Relaxed structures: P42/mnm ZnSb2O6(100) on F-43m BP(110)

1 cell of ZnSb2O6(100) on 3 of BP(110), with [010] along [001]; the film is strained by +3.3% and −3.0% in the plane and +0.2% along its normal. The learned potential PET-MAD placed the film on the substrate, for up to three pairs of terminations. DFT then relaxed up to 6 Å on each side of the interface, with the rest of the substrate held and the rest of the film rigid, and the same atoms of each slab alone.

The interface (42 B, 48 O, 42 P, 16 Sb and 8 Zn atoms), relaxed in r2SCAN+rVV10:
156
Lattice="0 4.527 0 -9.6031 0 0 0 0 53.76" pbc="T T F"
P -6.402 1.087 6.649
P -3.201 1.087 6.649
P 0.001 1.087 6.649
B -8.002 2.029 7.119
B -4.801 2.029 7.119
B -1.599 2.029 7.119
B -6.402 0.004 8.367
B -3.201 0.004 8.367
B 0 0.004 8.367
P -8.002 3.427 8.39
P -4.801 3.427 8.39
P -1.6 3.427 8.39
P -6.401 1.128 9.987
P -3.2 1.128 9.987
P 0.001 1.128 9.987
B -8.002 2.262 10
B -4.801 2.262 10
B -1.599 2.262 10
B -6.402 0 11.594
B -3.201 0 11.594
B 0 0 11.594
P -8.003 3.395 11.594
P -4.802 3.395 11.594
P -1.601 3.395 11.594
P -6.402 1.132 13.194
P -3.201 1.132 13.194
P 0 1.132 13.194
B -8.003 2.264 13.194
B -4.802 2.264 13.194
B -1.601 2.264 13.194
B -6.402 0 14.795
B -3.201 0 14.795
B 0 0 14.795
P -8.003 3.395 14.795
P -4.802 3.395 14.795
P -1.601 3.395 14.795
P -6.402 1.132 16.395
P -3.201 1.132 16.395
P 0 1.132 16.395
B -8.003 2.264 16.395
B -4.802 2.264 16.395
B -1.601 2.264 16.395
B -6.402 0 17.996
B -3.201 0 17.996
B 0 0 17.996
P -8.003 3.395 17.996
P -4.802 3.395 17.996
P -1.601 3.395 17.996
P -6.402 1.132 19.596
P -3.201 1.132 19.596
P 0 1.132 19.596
B -8.003 2.264 19.596
B -4.802 2.264 19.596
B -1.601 2.264 19.596
B -6.402 0 21.197
B -3.201 0 21.197
B 0 0 21.197
P -8.003 3.395 21.197
P -4.802 3.395 21.197
P -1.601 3.395 21.197
P -9.601 1.129 22.798
P -6.405 1.129 22.798
P -3.201 1.131 22.794
B -8.003 2.267 22.804
B -4.804 2.261 22.799
B -1.599 2.261 22.799
B -9.6 0.002 24.403
B -6.406 0.002 24.403
P -8.003 3.393 24.412
P -4.804 3.398 24.398
P -1.599 3.398 24.398
B -3.201 4.52 24.389
P -9.595 1.134 25.999
P -6.41 1.134 26
P -3.202 1.12 25.98
B -4.802 2.248 25.997
B -1.601 2.248 25.997
B -8.003 2.29 26.037
P -4.81 3.42 27.562
P -1.593 3.42 27.562
B -6.404 0.044 27.673
B -3.201 0.009 27.657
B 0.001 0.044 27.673
P -8.003 3.405 27.672
O -6.344 0.899 28.828
O -3.202 0.877 28.824
O -0.06 0.899 28.828
Zn -8.003 2.004 29.603
Sb -4.848 1.962 29.677
Sb -1.556 1.962 29.677
O -3.202 2.781 30.514
O -6.361 2.878 30.582
O -0.042 2.879 30.58
O -8.004 0.608 31.134
O -4.865 0.599 31.086
O -1.538 0.6 31.088
Sb -9.59 4.243 32.005
Sb -6.418 4.245 32.005
Zn -3.202 4.209 32.009
O -4.877 3.322 32.904
O -1.528 3.318 32.901
O -8.004 3.361 32.877
O -6.331 1.069 33.424
O -0.072 1.066 33.428
O -3.203 1.096 33.462
Zn -8.003 1.974 34.339
Sb -4.798 1.975 34.339
Sb -1.606 1.971 34.338
O -3.199 2.847 35.213
O -6.343 2.857 35.268
O -0.073 2.871 35.262
O -1.543 0.593 35.747
O -8.002 0.584 35.801
O -4.875 0.606 35.752
Sb -9.6 4.238 36.677
Sb -6.408 4.235 36.677
Zn -3.202 4.237 36.677
O -1.529 3.34 37.601
O -8.007 3.362 37.551
O -4.864 3.355 37.607
O -6.331 1.078 38.09
O -3.204 1.102 38.137
O -0.061 1.092 38.083
Zn -8.003 1.974 39.014
Sb -4.798 1.975 39.014
Sb -1.606 1.971 39.014
O -3.199 2.847 39.889
O -6.343 2.857 39.944
O -0.073 2.871 39.938
O -4.875 0.606 40.428
O -1.543 0.593 40.423
O -8.002 0.584 40.476
Sb -9.6 4.238 41.353
Sb -6.408 4.235 41.352
Zn -3.202 4.237 41.352
O -8.005 3.352 42.211
O -4.858 3.324 42.252
O -1.546 3.326 42.254
O -6.334 1.058 42.79
O -0.073 1.06 42.788
O -3.202 1.098 42.851
Zn -8.004 1.94 43.654
Sb -4.795 1.99 43.706
Sb -1.611 1.992 43.707
O -6.371 2.96 44.509
O -0.035 2.958 44.512
O -3.203 2.914 44.587
O -4.93 0.775 45.229
O -1.477 0.774 45.228
O -8.004 0.739 45.296
Sb -6.402 4.176 46.013
Sb -0.003 4.178 46.014
Zn -3.204 3.903 46.36
O -8.004 3.45 46.987
O -4.985 3.586 47.129
O -1.421 3.588 47.127

The strained slab of P42/mnm ZnSb2O6(100) alone (48 O, 16 Sb and 8 Zn atoms), relaxed in r2SCAN+rVV10:
72
Lattice="0 4.527 0 -9.6031 0 0 0 0 32" pbc="T T F"
O -6.207 1.314 6.731
O -0.197 1.312 6.732
O -3.202 1.18 6.89
Zn -8.004 1.582 7.464
Sb -4.8 1.915 7.847
Sb -1.603 1.914 7.848
O -6.262 3.043 8.623
O -3.202 3.003 8.56
O -0.142 3.044 8.62
O -8.005 0.644 9.262
O -4.844 0.7 9.341
O -1.56 0.701 9.343
Sb -9.597 4.249 10.142
Sb -6.411 4.251 10.141
Zn -3.202 4.201 10.198
O -8.004 3.354 10.989
O -4.879 3.318 11.063
O -1.527 3.314 11.059
O -6.343 1.056 11.59
O -3.204 1.087 11.636
O -0.061 1.052 11.594
Zn -8.004 1.97 12.493
Sb -4.798 1.971 12.493
Sb -1.607 1.967 12.492
O -3.199 2.844 13.368
O -6.343 2.854 13.422
O -0.074 2.867 13.416
O -4.876 0.603 13.906
O -1.544 0.59 13.901
O -8.002 0.58 13.955
Sb -9.601 4.235 14.831
Sb -6.409 4.232 14.831
Zn -3.203 4.233 14.831
O -8.008 3.358 15.705
O -1.53 3.337 15.755
O -4.865 3.351 15.761
O -6.332 1.075 16.244
O -0.061 1.089 16.237
O -3.205 1.098 16.291
Zn -8.004 1.97 17.169
Sb -4.798 1.971 17.168
Sb -1.607 1.967 17.168
O -3.199 2.844 18.043
O -6.343 2.854 18.098
O -0.074 2.867 18.092
O -8.002 0.58 18.631
O -4.876 0.603 18.582
O -1.544 0.59 18.577
Sb -9.601 4.235 19.507
Sb -6.409 4.232 19.507
Zn -3.203 4.233 19.506
O -8.006 3.348 20.365
O -4.859 3.32 20.406
O -1.547 3.323 20.409
O -6.335 1.054 20.945
O -0.074 1.057 20.942
O -3.203 1.095 21.005
Zn -8.005 1.937 21.808
Sb -4.796 1.987 21.861
Sb -1.612 1.988 21.861
O -3.204 2.91 22.741
O -6.372 2.956 22.663
O -0.036 2.955 22.666
O -4.931 0.771 23.383
O -1.478 0.771 23.382
O -8.005 0.735 23.45
Sb -6.403 4.172 24.168
Sb -0.004 4.175 24.168
Zn -3.204 3.899 24.514
O -8.005 3.446 25.141
O -4.986 3.582 25.283
O -1.422 3.584 25.282
